Relaxed structures from a DFT study of a free-standing (001) film of 6 cation layers cut from monoclinic (P21/c) Hf0.5Zr0.5O2; Hf and Zr in alternate planes, with 1 × (O replaced by 2 Cl) on each face per 27 Å² cell

They can include metastable forms, forms that only their symmetry keeps from distorting, and reference structures, such as a clean host or a free molecule. Many lattices were held, and may come from another functional. Learned potentials proposed many of the starting structures, and made any amorphous part.

A film (4 Cl, 6 Hf, 22 O and 6 Zr atoms), relaxed in r2SCAN+rVV10:
38
Lattice="5.1087 0 0 0 5.2076 0 0 0 31" pbc="T T F"
Cl 2.061 4.217 7.017
Cl 4.077 1.526 7.435
Hf 2.371 0.18 9.075
Zr 4.935 2.828 9.407
O 1.585 1.976 9.486
O 0.551 4.709 9.554
O 3.255 3.935 10.219
O 3.791 1.28 10.385
Hf 2.35 2.425 11.515
O 0.402 3.113 11.521
Zr 4.69 5.026 11.738
O 1.403 0.655 11.956
O 3.086 3.879 12.803
O 3.593 1.352 12.946
O 0.235 4.548 13.833
Hf 2.081 0.189 13.982
Zr 4.342 2.816 14.327
O 1.045 1.902 14.503
O 2.757 3.949 15.355
O 3.265 1.258 15.5
O 5.007 3.292 16.377
Hf 1.72 2.397 16.528
Zr 3.983 5.025 16.882
O 0.712 0.68 17.045
O 2.421 3.867 17.91
O 2.929 1.34 18.052
O 4.653 4.57 18.925
Hf 1.372 0.193 19.121
O 0.525 2.079 19.354
Zr 3.691 2.792 19.35
O 2.207 3.944 20.467
O 2.747 1.266 20.64
O 0.362 0.522 21.377
Hf 1.101 2.399 21.413
O 4.425 3.221 21.398
Zr 3.664 5.03 21.842
Cl 1.881 3.51 23.442
Cl 3.877 0.844 23.983
